Relaxed point defects in Y2Ti3O9 (Pnma)

Each is one defect in a periodic cell, named by the atoms that it adds and removes. Nearby atoms may have rearranged, and its site needn't be the most stable one. Unless it was free, the lattice is the bulk crystal's, which may come from another functional.

Sc in place of one Ti atom (O144ScTi47Y32, charge -1), relaxed in r2SCAN:
224
Lattice="0 7.6132 -10.5311 0 7.6132 10.5311 16.3773 0 0" pbc="T T T"
O 7.18 7.843 -9.554
O 1.56 8.111 -9.444
O 12.417 7.877 -9.344
O 4.232 7.878 -9.09
O 9.763 8.121 -8.99
O 15.355 7.839 -8.879
Y 16.099 5.701 -7.863
Ti 2.717 7.569 -7.867
Ti 8.193 7.61 -7.899
Ti 13.648 7.656 -7.917
Y 5.128 5.706 -7.821
O 13.596 9.509 -7.561
O 8.054 9.514 -7.44
O 2.489 9.441 -7.28
O 0.989 7.344 -6.921
O 6.621 7.101 -6.807
O 12.141 7.344 -6.712
O 3.972 7.323 -6.457
O 14.795 7.093 -6.359
O 9.202 7.377 -6.244
O 10.717 9.511 -5.816
O 16.212 9.498 -5.708
O 5.413 9.509 -5.58
Y 13.309 5.702 -5.35
Ti 10.909 3.854 -5.28
Y 7.927 5.706 -5.316
Ti 10.91 7.559 -5.281
Ti 16.371 7.598 -5.268
Ti 5.475 7.663 -5.25
Ti 5.453 11.388 -5.251
Y 8.458 9.519 -5.214
Y 3.071 9.495 -5.14
O 10.964 5.707 -4.931
O 0.124 5.7 -4.794
O 5.674 5.706 -4.706
O 7.189 3.577 -4.293
O 7.188 7.841 -4.294
O 7.211 11.193 -4.281
O 1.571 3.291 -4.186
O 1.566 8.108 -4.171
O 1.568 10.906 -4.178
O 12.419 3.542 -4.083
O 12.42 7.873 -4.079
O 12.424 11.154 -4.082
O 4.229 3.544 -3.83
O 4.229 7.857 -3.819
O 4.241 11.15 -3.787
O 9.767 3.292 -3.731
O 9.767 8.124 -3.728
O 9.774 10.906 -3.721
O 15.357 3.566 -3.616
O 15.36 7.836 -3.602
O 15.355 11.18 -3.591
O 13.841 5.707 -3.186
O 8.349 5.713 -3.1
O 2.772 5.703 -2.964
Y 0.259 9.511 -2.689
Y 11.252 9.514 -2.715
Ti 13.658 11.361 -2.654
Ti 8.189 3.812 -2.633
Ti 13.657 3.752 -2.648
Ti 2.718 3.851 -2.618
Y 16.098 5.702 -2.574
Ti 2.716 7.55 -2.606
Ti 8.189 7.611 -2.635
Ti 13.655 7.66 -2.649
Ti 8.189 11.417 -2.643
Ti 2.722 11.466 -2.616
Y 16.099 13.314 -2.578
Y 5.125 5.711 -2.544
Y 5.123 13.318 -2.536
O 13.589 1.899 -2.303
O 13.589 9.51 -2.295
O 8.063 1.903 -2.174
O 8.062 9.514 -2.172
O 2.519 1.896 -2.097
O 2.523 9.511 -2.094
O 1 4.028 -1.67
O 1.008 7.372 -1.653
O 1.006 11.646 -1.658
O 6.635 4.328 -1.568
O 6.622 7.108 -1.553
O 6.62 11.928 -1.543
O 12.137 4.064 -1.449
O 12.141 7.342 -1.444
O 12.138 11.679 -1.445
O 3.959 4.053 -1.206
O 3.952 7.349 -1.184
O 3.944 11.684 -1.175
O 14.788 4.315 -1.107
O 14.797 7.1 -1.091
O 14.793 11.922 -1.089
O 9.205 4.041 -0.978
O 9.202 7.378 -0.976
O 9.2 11.648 -0.968
O 10.717 1.899 -0.553
O 10.716 9.512 -0.55
O 16.182 1.88 -0.498
O 16.233 9.511 -0.468
O 5.448 1.881 -0.383
O 5.424 9.526 -0.365
Y 7.92 5.711 -0.059
Y 13.314 5.7 -0.091
Y 7.926 13.318 -0.053
Y 13.309 13.318 -0.09
Ti 5.478 0.051 0.015
Y 8.46 1.902 0.048
Ti 5.479 3.737 0.02
Ti 0.002 3.776 -0.001
Ti 10.907 3.854 -0.017
Ti -0.001 7.605 0.005
Ti 10.908 7.557 -0.019
Ti 5.465 7.674 0.024
Y 8.458 9.516 0.049
Ti 5.471 11.365 0.017
Ti 16.371 11.412 -0.005
Ti 10.904 11.469 -0.023
Ti 10.909 15.172 -0.02
Y 3.077 1.872 0.058
Y 3.063 9.535 0.078
O 10.971 5.707 0.338
O 10.966 13.32 0.336
O 0.122 13.315 0.449
O 0.128 5.702 0.461
O 5.662 5.718 0.535
O 5.667 13.321 0.544
O 1.522 3.224 1.019
O 7.195 3.579 0.966
O 7.178 7.849 0.976
O 7.178 11.182 0.977
O 1.565 8.142 1.084
O 1.567 10.917 1.089
O 12.417 3.536 1.185
O 12.416 7.881 1.188
O 12.417 11.151 1.187
O 4.305 3.483 1.397
O 4.251 7.953 1.432
O 4.235 11.156 1.444
O 9.767 3.291 1.538
O 9.761 8.122 1.54
O 9.76 10.907 1.542
O 15.343 3.563 1.649
O 15.359 7.85 1.656
O 15.359 11.177 1.655
O 13.833 5.709 2.079
O 13.84 13.317 2.077
O 8.332 5.713 2.162
O 2.853 5.804 2.235
O 8.332 13.321 2.169
O 2.779 13.317 2.304
Y 11.248 1.903 2.548
Y 11.245 9.518 2.545
Y 0.241 1.884 2.597
Ti 13.648 3.749 2.62
Sc 2.702 3.839 2.64
Ti 8.193 3.81 2.635
Ti 2.728 7.559 2.632
Ti 8.192 7.611 2.632
Ti 13.647 7.666 2.614
Y 0.268 9.518 2.587
Ti 8.189 11.419 2.632
Ti 13.651 11.365 2.613
Y 5.151 5.708 2.72
Y 16.072 5.712 2.683
Ti 2.718 11.47 2.654
O 13.59 9.514 2.971
O 8.052 9.515 3.094
O 2.513 9.546 3.192
O 0.901 4.036 3.615
O 1.006 7.377 3.604
O 1 11.66 3.607
O 6.658 4.321 3.733
O 6.629 7.101 3.733
O 6.62 11.931 3.721
O 12.126 4.064 3.813
O 12.139 7.348 3.819
O 12.142 11.681 3.819
O 4.048 4.14 4.133
O 3.977 7.383 4.081
O 3.965 11.684 4.075
O 14.757 4.314 4.186
O 14.795 7.101 4.171
O 14.798 11.926 4.169
O 9.213 4.037 4.285
O 9.203 7.379 4.287
O 9.201 11.652 4.285
O 10.715 9.515 4.711
O 16.23 9.512 4.807
O 5.43 9.52 4.947
Ti 10.91 3.852 5.248
Y 7.941 5.706 5.228
Y 13.302 5.713 5.187
Ti 10.907 7.563 5.249
Ti 16.364 3.8 5.254
Ti 0 7.604 5.256
Ti 5.47 7.661 5.286
Y 3.071 9.513 5.34
Y 8.457 9.518 5.316
Ti 5.472 11.372 5.284
Ti 16.375 11.416 5.261
O 10.961 5.709 5.6
O 0.12 5.707 5.732
O 5.692 5.719 5.844
O 7.192 7.848 6.246
O 1.573 8.113 6.346
O 12.42 7.872 6.45
O 4.234 7.871 6.714
O 9.766 8.123 6.805
O 15.361 7.841 6.919
O 13.84 5.706 7.35
O 8.348 5.712 7.451
O 2.776 5.706 7.561
Y 0.261 9.511 7.828
Y 11.25 9.517 7.812
Ti 2.717 7.556 7.908
Ti 8.191 7.613 7.898
Ti 13.656 7.661 7.88
O 1.006 7.374 8.868
O 6.621 7.095 8.988
O 12.14 7.347 9.084
O 3.949 7.351 9.343
O 14.794 7.091 9.431
O 9.199 7.38 9.561
Ti 16.373 7.616 10.524

La in place of one Ti atom (LaO72Ti23Y16, charge -1), loosely relaxed in r2SCAN:
112
Lattice="0 7.6132 -5.2656 0 7.6132 5.2656 16.3773 0 0" pbc="T T T"
O 7.191 7.843 -4.286
O 12.425 7.852 -4.108
O 1.798 8.346 -4.035
O 4.341 7.896 -3.767
O 9.745 8.108 -3.731
O 15.328 7.98 -3.28
O 13.831 5.715 -3.154
O 8.34 5.708 -3.084
O 2.854 5.766 -2.979
Y 11.197 9.485 -2.719
Ti 13.601 11.341 -2.67
Ti 2.703 3.923 -2.625
Y 5.139 5.729 -2.556
Ti 2.763 7.621 -2.575
Ti 8.187 7.613 -2.642
Ti 13.63 7.676 -2.61
Y 0.354 9.589 -2.549
Y 16.036 5.712 -2.389
O 8.052 9.519 -2.173
O 13.451 9.531 -2.248
O 2.581 9.591 -1.959
O 1.077 4.133 -1.682
O 1.026 7.409 -1.656
O 1.011 11.718 -1.642
O 12.091 4.029 -1.456
O 6.621 4.326 -1.548
O 6.633 7.099 -1.544
O 12.065 7.331 -1.456
O 12.11 11.713 -1.453
O 6.642 11.944 -1.541
O 3.96 4.059 -1.181
O 4 7.379 -1.156
O 4.004 11.739 -1.182
O 14.749 4.325 -1.076
O 14.794 11.878 -1.104
O 9.177 4.019 -0.978
O 14.729 7.105 -0.989
O 9.182 7.393 -0.978
O 9.196 11.646 -0.979
O 16.222 2.129 -0.742
O 10.685 1.888 -0.548
O 10.695 9.518 -0.543
O 16.232 9.509 -0.381
O 5.467 1.918 -0.345
O 5.484 9.54 -0.334
Y 13.229 5.683 -0.151
Y 7.947 5.713 -0.054
Ti 5.463 0.058 0.036
Y 8.433 1.892 0.043
Y 3.151 1.997 0.04
Ti 0.021 3.779 -0.006
Ti 5.503 3.782 0.013
Ti 10.882 3.826 -0.031
Ti 10.876 7.546 -0.017
Ti -0.002 7.613 0.001
Ti 5.503 7.68 0.014
Ti 5.496 11.399 0.027
Ti 10.876 11.445 -0.015
Ti 16.357 11.447 0.003
Y 13.226 13.229 -0.041
Y 7.947 13.335 -0.046
Ti 10.916 15.167 -0.037
Y 3.153 9.542 0.149
Y 8.432 9.514 0.051
O 10.896 5.685 0.329
O 10.911 13.308 0.344
O 0.147 5.716 0.377
O 5.685 5.709 0.54
O 5.695 13.337 0.545
O 0.154 13.094 0.746
O 7.185 3.58 0.976
O 7.197 7.833 0.975
O 1.647 8.123 0.987
O 7.202 11.208 0.974
O 1.584 3.35 1.102
O 1.627 10.899 1.075
O 12.373 3.488 1.179
O 12.377 7.847 1.154
O 12.419 11.168 1.18
O 9.737 3.282 1.54
O 4.268 3.513 1.45
O 4.315 7.895 1.454
O 9.746 8.128 1.54
O 9.757 10.902 1.545
O 4.286 11.198 1.454
O 15.367 3.51 1.64
O 15.353 7.819 1.654
O 15.3 11.089 1.678
O 13.796 5.637 1.958
O 2.929 5.696 2.244
O 8.328 5.708 2.17
Y 0.341 9.512 2.398
Y 16.024 5.639 2.542
Ti 8.189 3.807 2.631
Ti 2.75 7.55 2.607
Ti 8.192 7.613 2.639
Ti 13.612 7.604 2.578
Y 11.239 9.498 2.554
Ti 13.678 11.301 2.623
Ti 8.188 11.42 2.631
Ti 2.777 3.885 2.667
Y 5.183 5.74 2.716
O 13.522 9.46 2.978
O 8.04 9.519 3.081
O 2.549 9.512 3.152
O 1.051 7.246 3.276
O 6.636 7.118 3.728
O 12.04 7.327 3.765
O 14.583 6.879 4.034
O 3.955 7.374 4.105
O 9.189 7.384 4.283
La 0.004 7.612 5.262

La in place of one Ti atom (LaO72Ti23Y16, charge +1), loosely relaxed in r2SCAN:
112
Lattice="0 7.6132 -5.2656 0 7.6132 5.2656 16.3773 0 0" pbc="T T T"
Ti 5.487 7.715 -5.178
O 7.177 7.859 -4.294
O 1.822 8.106 -4.158
O 12.438 7.845 -4.145
O 15.373 7.408 -3.867
O 4.309 7.827 -3.753
O 9.758 8.11 -3.723
O 8.323 5.706 -3.088
Y 0.131 9.247 -3.136
O 13.731 5.641 -3.043
O 2.734 5.755 -2.947
Y 11.268 9.501 -2.744
Ti 8.24 3.873 -2.649
Ti 13.573 7.588 -2.61
Ti 8.188 7.682 -2.597
Ti 2.66 3.853 -2.537
Y 5.09 5.744 -2.515
Ti 2.691 7.701 -2.486
O 13.822 9.441 -2.511
Y 16.054 5.629 -2.398
O 8.03 9.526 -2.18
O 2.467 9.593 -2.008
O 0.963 7.396 -1.737
O 0.994 3.993 -1.589
O 12.095 4.012 -1.461
O 6.582 4.33 -1.519
O 6.6 7.125 -1.541
O 12.097 7.414 -1.52
O 12.167 11.532 -1.499
O 6.594 11.946 -1.516
O 1.036 11.994 -1.431
O 3.89 4.073 -1.136
O 14.781 7.108 -1.112
O 3.952 7.369 -1.139
O 3.873 11.824 -1.091
O 9.166 4.044 -0.955
O 14.771 4.279 -1.029
O 9.158 7.392 -0.979
O 9.194 11.682 -0.965
O 14.773 11.976 -1.04
O 16.194 9.515 -0.742
O 10.67 9.517 -0.58
O 10.686 1.904 -0.518
O 5.368 9.578 -0.36
O 5.383 1.932 -0.322
O 16.206 2.023 -0.2
Y 13.236 5.706 -0.156
Ti 16.21 11.148 -0.097
Ti 10.974 11.469 -0.054
Y 3.085 1.964 0.034
Ti 5.514 3.796 0.016
Ti 10.887 3.852 -0.033
Y 7.901 5.747 -0.049
Ti 10.862 7.601 0.03
Ti 16.364 7.607 0.014
Ti 5.469 7.73 0.01
Y 8.451 9.558 0.045
Ti 5.497 11.41 0.047
Y 7.903 13.35 -0.046
Y 13.509 13.531 -0.005
La 2.272 13.556 -0.038
Ti 10.902 15.151 -0.044
Y 8.454 1.918 0.075
Ti 16.299 3.809 0.058
Y 3.061 9.677 0.137
O 10.95 5.716 0.289
O 11.072 13.301 0.278
O 0.177 5.804 0.429
O 5.63 5.734 0.54
O 5.623 13.347 0.556
O 15.97 13.825 0.752
O 7.158 3.59 0.991
O 7.156 7.884 0.979
O 1.558 8.244 1.005
O 1.553 11.205 1.004
O 7.158 11.203 0.998
O 12.372 7.903 1.088
O 1.591 3.323 1.164
O 12.427 3.507 1.161
O 12.406 11.067 1.181
O 4.258 7.959 1.446
O 4.235 3.547 1.513
O 9.733 8.133 1.527
O 9.75 10.924 1.546
O 4.208 11.235 1.481
O 9.755 3.305 1.564
O 15.34 7.922 1.559
O 15.373 11.125 1.664
O 15.458 3.669 1.778
O 13.798 5.67 1.974
O 8.291 5.718 2.174
O 2.838 5.739 2.293
Ti 2.673 7.615 2.486
Ti 2.711 3.845 2.579
Ti 13.654 3.769 2.556
Ti 8.226 3.878 2.638
Ti 13.602 7.641 2.587
Y 11.222 9.503 2.58
Ti 13.623 11.313 2.572
Y 5.139 5.736 2.709
Y 16.041 5.78 2.693
Ti 8.127 7.687 2.666
Y 0.083 9.342 2.944
O 13.598 9.497 2.978
O 2.47 9.55 3.115
O 8.045 9.519 3.11
O 1.108 7.325 3.498
O 6.589 7.133 3.729
O 12.052 7.4 3.728
O 14.71 7.134 3.927
O 3.874 7.374 4.121
O 9.182 7.372 4.288

La in place of one Ti atom (LaO72Ti23Y16, charge +3), loosely relaxed in r2SCAN:
112
Lattice="0 7.6132 -5.2656 0 7.6132 5.2656 16.3773 0 0" pbc="T T T"
O 0.026 8.436 -4.623
O 1.503 8.168 -4.375
O 7.102 7.864 -4.264
O 12.391 7.845 -4.107
O 3.905 7.826 -3.976
O 9.717 8.138 -3.718
O 13.978 5.807 -3.223
O 8.31 5.72 -3.066
O 2.603 5.719 -2.911
Y 11.191 9.536 -2.706
Ti 13.608 11.346 -2.661
Ti 2.68 3.798 -2.569
Ti 8.208 3.822 -2.617
Ti 8.174 7.628 -2.6
Y 0.229 9.672 -2.57
Ti 8.201 11.434 -2.595
Y 16.163 5.62 -2.496
Y 5.086 5.667 -2.474
Ti 13.462 7.574 -2.546
Ti 2.689 7.654 -2.482
O 13.782 9.426 -2.447
O 8.022 9.545 -2.169
O 2.491 9.54 -2.061
O 0.852 7.503 -1.826
O 0.979 3.896 -1.581
O 6.572 7.113 -1.556
O 1.053 11.765 -1.565
O 6.591 4.301 -1.528
O 12.054 7.334 -1.48
O 6.585 11.965 -1.492
O 12.137 4.109 -1.415
O 12.134 11.571 -1.446
O 3.899 4.04 -1.15
O 3.916 7.361 -1.21
O 14.781 7.102 -1.142
O 3.882 11.764 -1.135
O 14.751 11.898 -1.052
O 9.167 4.041 -0.957
O 14.8 4.312 -1.028
O 9.141 7.412 -0.961
O 9.17 11.663 -0.953
O 10.678 1.925 -0.519
O 10.681 9.516 -0.523
O 16.163 9.525 -0.427
O 5.394 9.572 -0.38
O 16.285 1.848 -0.32
O 5.374 1.899 -0.329
Y 13.284 13.359 -0.059
La 2.389 13.466 -0.061
Ti 5.476 0.072 -0.008
Y 3.076 2.013 -0.002
Ti 5.521 3.767 0.025
Ti 10.881 3.865 -0.016
Y 7.921 5.73 -0.042
Y 13.265 5.711 -0.033
Ti 5.52 7.731 0.005
Ti 16.285 7.702 -0.002
Ti 5.507 11.397 0.032
Ti 10.905 11.463 0.008
Y 7.906 13.347 -0.013
Ti 10.872 15.19 -0.008
Y 8.421 1.913 0.073
Ti 16.366 3.968 0.106
Ti 10.855 7.585 0.094
Y 8.434 9.54 0.052
Y 3.085 9.603 0.101
Ti 16.198 11.427 0.105
O 10.916 5.716 0.347
O 10.939 13.321 0.29
O 5.619 5.718 0.477
O 0.184 5.756 0.455
O 0.118 13.188 0.589
O 5.562 13.365 0.59
O 7.14 3.591 1.001
O 7.134 7.872 0.986
O 1.56 8.167 0.99
O 7.147 11.218 0.998
O 1.568 3.305 1.134
O 12.37 7.876 1.132
O 1.597 10.989 1.076
O 12.387 3.504 1.199
O 12.416 11.218 1.229
O 4.247 7.934 1.362
O 4.259 3.507 1.477
O 4.193 11.262 1.457
O 9.726 3.329 1.565
O 15.327 7.834 1.626
O 9.718 8.125 1.566
O 9.742 10.915 1.556
O 15.381 3.652 1.699
O 15.352 11.084 1.766
O 13.767 5.666 2.083
O 2.884 5.682 2.229
O 8.228 5.738 2.194
Ti 2.7 7.556 2.466
Ti 2.755 3.856 2.553
Y 11.227 9.515 2.585
Y 5.195 5.731 2.655
Ti 8.169 7.644 2.676
Ti 13.6 7.635 2.703
Y 0.247 9.38 2.694
Ti 13.64 11.333 2.663
Y 16.008 5.771 2.795
O 13.538 9.528 2.999
O 2.538 9.492 3.096
O 8.027 9.528 3.1
O 1.147 7.26 3.464
O 6.576 7.14 3.765
O 12.009 7.398 3.759
O 3.949 7.291 3.993
O 14.631 7.069 4.08
O 9.139 7.402 4.311

La in place of one Ti atom (LaO72Ti23Y16, charge +2, atomic moments summing to 0.9 μB), loosely relaxed in r2SCAN:
112
Lattice="0 7.6132 -5.2656 0 7.6132 5.2656 16.3773 0 0" pbc="T T T"
Ti 5.499 7.712 -5.18
O 7.185 7.856 -4.297
O 12.442 7.812 -4.157
O 1.834 8.104 -4.158
O 15.464 7.519 -3.849
O 4.311 7.807 -3.759
O 9.765 8.118 -3.732
O 8.321 5.706 -3.091
O 13.805 5.665 -3.129
Y 0.237 9.336 -3.05
O 2.715 5.746 -2.952
Y 11.247 9.512 -2.742
Ti 8.235 3.876 -2.647
Ti 13.517 7.568 -2.607
Ti 8.179 7.679 -2.598
Ti 2.671 3.838 -2.544
Y 5.098 5.74 -2.523
Ti 2.696 7.678 -2.498
O 13.731 9.444 -2.47
Y 16.067 5.582 -2.361
O 8.033 9.522 -2.189
O 2.453 9.589 -2.014
O 0.952 7.384 -1.75
O 0.992 3.968 -1.579
O 12.119 4.04 -1.457
O 6.588 4.327 -1.527
O 6.608 7.124 -1.548
O 12.082 7.37 -1.513
O 12.179 11.607 -1.455
O 6.594 11.943 -1.521
O 1.041 11.984 -1.428
O 14.787 7.095 -1.152
O 3.892 4.067 -1.143
O 3.957 7.369 -1.149
O 3.881 11.814 -1.102
O 9.173 4.048 -0.963
O 14.771 4.289 -1.029
O 9.167 7.396 -0.979
O 9.182 11.662 -0.972
O 14.797 11.975 -1.011
O 16.184 9.495 -0.723
O 10.687 9.522 -0.574
O 10.695 1.914 -0.528
O 5.377 9.574 -0.362
O 5.391 1.93 -0.323
O 16.193 2.006 -0.183
Y 7.906 5.747 -0.05
Y 13.246 5.714 -0.105
Ti 16.227 11.137 -0.088
Y 7.918 13.351 -0.05
Y 13.326 13.404 -0.074
La 2.344 13.533 -0.062
Y 3.091 1.953 0.023
Ti 5.515 3.792 0.002
Ti 10.89 3.855 -0.034
Ti 10.851 7.586 0.049
Ti 16.363 7.598 0.02
Ti 5.467 7.723 0.005
Y 8.441 9.548 0.038
Ti 5.513 11.404 0.04
Ti 10.92 11.457 -0.043
Ti 10.869 15.164 -0.04
Y 8.45 1.926 0.067
Ti 16.294 3.786 0.071
Y 3.07 9.669 0.128
O 10.943 5.715 0.306
O 10.972 13.307 0.282
O 0.158 5.79 0.414
O 5.628 5.732 0.525
O 5.623 13.344 0.544
O 15.948 14.094 0.709
O 7.156 3.594 0.984
O 7.156 7.876 0.976
O 1.558 8.229 0.992
O 1.562 11.214 1
O 7.163 11.205 0.991
O 12.39 7.884 1.1
O 1.594 3.333 1.161
O 12.421 3.522 1.178
O 12.406 11.115 1.184
O 4.257 7.954 1.437
O 4.243 3.537 1.504
O 9.737 8.135 1.528
O 9.753 10.916 1.543
O 4.205 11.239 1.475
O 9.752 3.313 1.554
O 15.348 7.891 1.581
O 15.403 11.167 1.672
O 15.446 3.661 1.792
O 13.799 5.671 2.014
O 8.282 5.718 2.178
O 2.851 5.735 2.292
Ti 2.67 7.612 2.477
Ti 13.647 3.74 2.581
Ti 2.743 3.85 2.568
Ti 8.213 3.878 2.627
Ti 13.599 7.625 2.618
Y 11.235 9.503 2.573
Ti 13.619 11.329 2.576
Y 5.158 5.745 2.695
Y 16.039 5.768 2.699
Ti 8.117 7.695 2.663
Y 0.075 9.335 2.959
O 13.622 9.505 2.956
O 2.467 9.541 3.102
O 8.036 9.525 3.101
O 1.113 7.312 3.501
O 6.592 7.135 3.729
O 12.043 7.393 3.731
O 14.68 7.085 3.993
O 3.884 7.379 4.111
O 9.174 7.392 4.281

La in place of one Ti atom (LaO72Ti23Y16, atomic moments summing to 0.9 μB), loosely relaxed in r2SCAN:
112
Lattice="0 7.6132 -5.2656 0 7.6132 5.2656 16.3773 0 0" pbc="T T T"
Ti 5.536 7.673 -5.162
O 7.224 7.877 -4.236
O 1.561 8.066 -4.169
O 12.422 7.871 -4.067
O 4.25 7.898 -3.764
O 9.782 8.14 -3.714
O 15.352 7.818 -3.619
O 13.819 5.7 -3.164
O 8.423 5.733 -3.062
O 2.765 5.714 -2.937
Y 11.237 9.537 -2.701
Ti 2.675 3.895 -2.618
Y 16.079 5.687 -2.578
Ti 2.701 7.617 -2.593
Ti 8.276 7.58 -2.648
Ti 13.633 7.639 -2.628
Y 0.204 9.475 -2.636
Ti 13.603 11.334 -2.641
Ti 8.185 11.371 -2.603
Y 5.083 5.713 -2.467
O 13.58 9.48 -2.266
O 8.075 9.533 -2.154
O 2.45 9.444 -1.99
O 0.962 4.01 -1.688
O 0.68 11.576 -1.664
O 6.648 4.322 -1.611
O 6.637 7.143 -1.576
O 0.976 7.322 -1.631
O 12.064 11.648 -1.482
O 6.736 11.948 -1.501
O 12.112 4.066 -1.448
O 12.131 7.311 -1.438
O 3.949 4.015 -1.227
O 4.257 12.106 -1.181
O 14.77 4.298 -1.095
O 14.796 7.049 -1.074
O 3.951 7.357 -1.139
O 14.647 11.897 -1.065
O 9.204 4.024 -0.976
O 9.242 11.659 -0.995
O 9.198 7.395 -0.945
O 16.16 1.769 -0.578
O 10.713 1.892 -0.546
O 10.719 9.496 -0.532
O 5.548 1.856 -0.406
O 16.152 9.433 -0.4
O 5.384 9.568 -0.386
Y 7.944 5.696 -0.077
Y 13.288 5.671 -0.089
Ti 5.555 7.742 -0.121
Y 13.269 13.311 -0.055
Ti 16.343 0.007 0
Y 8.448 1.905 0.038
Ti 5.515 3.715 -0.01
Ti 16.336 3.781 0.011
Ti 10.88 3.853 -0.004
Ti 0.006 7.598 0.014
Ti 10.918 7.562 -0.017
Ti 16.294 11.421 0.028
Ti 5.445 11.471 0.038
Ti 10.9 11.471 -0.019
Y 7.995 13.313 -0.015
Ti 10.929 15.192 -0.02
Y 3.125 1.838 0.063
Y 3.034 9.454 0.143
Y 8.467 9.525 0.064
O 10.943 13.326 0.347
O 5.697 5.709 0.41
O 10.95 5.706 0.355
O 0.187 5.613 0.546
O 0.062 13.262 0.466
O 5.762 13.351 0.688
O 1.447 3.081 0.911
O 7.199 3.588 0.968
O 7.15 7.868 0.997
O 1.527 10.907 1.047
O 7.225 11.2 0.975
O 1.542 8.118 1.115
O 12.394 3.499 1.178
O 12.4 7.9 1.192
O 12.421 11.163 1.178
O 4.359 3.346 1.321
O 4.166 11.146 1.392
O 9.761 3.299 1.535
O 4.355 8.04 1.494
O 9.771 10.906 1.523
O 15.276 3.513 1.624
O 9.768 8.116 1.558
O 15.331 7.782 1.689
O 15.301 11.147 1.678
O 3.362 6.199 1.798
O 13.748 5.687 2.084
O 8.234 5.747 2.153
Y 0.223 9.507 2.513
La 2.635 4.219 2.555
Y 5.472 5.85 2.632
Ti 8.259 7.611 2.634
Ti 13.609 7.681 2.618
Y 11.227 9.552 2.552
Ti 8.171 11.396 2.622
Ti 13.624 11.369 2.626
Y 15.901 5.691 2.715
Ti 2.732 7.646 2.786
O 13.548 9.505 2.99
O 8.09 9.522 3.08
O 2.487 9.515 3.161
O 1.099 7.14 3.599
O 6.695 7.152 3.832
O 12.126 7.325 3.828
O 14.767 7.064 4.182
O 3.948 7.427 4.163
O 9.229 7.379 4.289

Al in place of one Ti atom (AlO72Ti23Y16, charge +1), loosely relaxed in r2SCAN:
112
Lattice="0 7.6132 -5.2656 0 7.6132 5.2656 16.3773 0 0" pbc="T T T"
O 7.165 7.857 -4.288
O 1.56 8.099 -4.163
O 12.417 7.875 -4.082
O 4.222 7.785 -3.788
O 9.753 8.115 -3.726
O 15.351 7.841 -3.62
O 13.845 5.708 -3.184
O 8.335 5.699 -3.119
O 2.744 5.716 -2.916
Ti 2.688 3.878 -2.654
Ti 13.645 7.649 -2.66
Y 0.242 9.507 -2.689
Y 11.255 9.51 -2.729
Ti 13.685 11.356 -2.664
Y 16.111 5.704 -2.595
Y 5.061 5.786 -2.63
Ti 2.686 7.635 -2.585
Ti 8.177 7.629 -2.638
O 13.606 9.514 -2.305
O 8.032 9.509 -2.186
O 2.459 9.532 -2.064
O 1.015 4.031 -1.674
O 0.978 7.377 -1.66
O 0.99 11.651 -1.664
O 6.579 4.304 -1.609
O 6.606 7.065 -1.539
O 12.142 11.684 -1.465
O 6.631 11.952 -1.517
O 12.15 4.067 -1.447
O 12.141 7.341 -1.448
O 3.995 11.603 -1.379
O 3.934 7.383 -1.172
O 3.922 4.033 -1.125
O 14.824 4.301 -1.098
O 14.797 7.093 -1.098
O 14.791 11.929 -1.107
O 9.189 4.056 -0.978
O 9.195 7.382 -0.984
O 9.199 11.632 -0.973
O 10.726 9.514 -0.556
O 10.722 1.913 -0.548
O 16.209 9.508 -0.458
O 16.311 1.909 -0.449
O 5.42 9.506 -0.336
Ti 5.564 3.818 -0.198
Y 2.953 1.82 -0.062
O 5.253 1.962 -0.117
Y 13.328 5.692 -0.099
Ti 10.939 11.461 -0.065
Y 13.32 13.325 -0.091
Y 7.942 13.352 -0.086
Ti 5.443 0.062 0.03
Ti 0.041 3.822 -0.002
Ti 10.943 3.844 -0.019
Y 7.948 5.733 -0.018
Ti 10.917 7.547 -0.024
Ti 16.352 7.615 -0.018
Ti 5.461 7.65 0.004
Y 8.48 9.495 0.025
Ti 5.597 11.33 0.04
Ti -0.001 11.415 -0.029
Ti 10.915 15.162 -0.028
Ti 16.357 15.216 0.002
Y 8.486 1.906 0.066
Y 3.074 9.499 0.093
O 10.961 5.706 0.334
O 10.967 13.319 0.321
O 0.119 13.322 0.442
O 5.613 5.638 0.539
O 0.139 5.701 0.456
O 5.668 13.33 0.502
O 7.181 3.584 0.945
O 7.167 7.821 0.971
O 7.197 11.162 0.973
O 1.666 3.319 1.09
O 1.57 8.104 1.064
O 1.568 10.926 1.063
O 12.425 3.538 1.182
O 12.42 7.874 1.181
O 12.424 11.154 1.181
O 4.254 7.825 1.442
O 4.211 11.241 1.355
O 9.758 3.298 1.544
O 9.753 8.128 1.533
O 9.782 10.9 1.549
O 15.379 3.571 1.642
O 15.365 11.189 1.645
O 15.368 7.837 1.657
O 13.851 5.706 2.075
O 8.308 5.716 2.2
O 2.724 5.67 2.315
O 4.342 3.602 2.429
Y 11.282 9.492 2.546
Ti 8.186 3.819 2.616
Al 2.501 3.853 2.626
Ti 2.667 7.467 2.583
Ti 8.182 7.663 2.64
Ti 13.663 7.654 2.596
Y 0.263 9.517 2.571
Ti 8.328 11.447 2.607
Ti 13.676 11.358 2.599
Y 16.108 5.713 2.681
Y 5.115 5.78 2.726
O 13.609 9.51 2.96
O 2.531 9.523 3.073
O 8.052 9.535 3.1
O 1.011 7.399 3.61
O 6.611 7.171 3.738
O 12.142 7.355 3.814
O 3.935 7.4 4.079
O 14.802 7.109 4.167
O 9.207 7.4 4.28
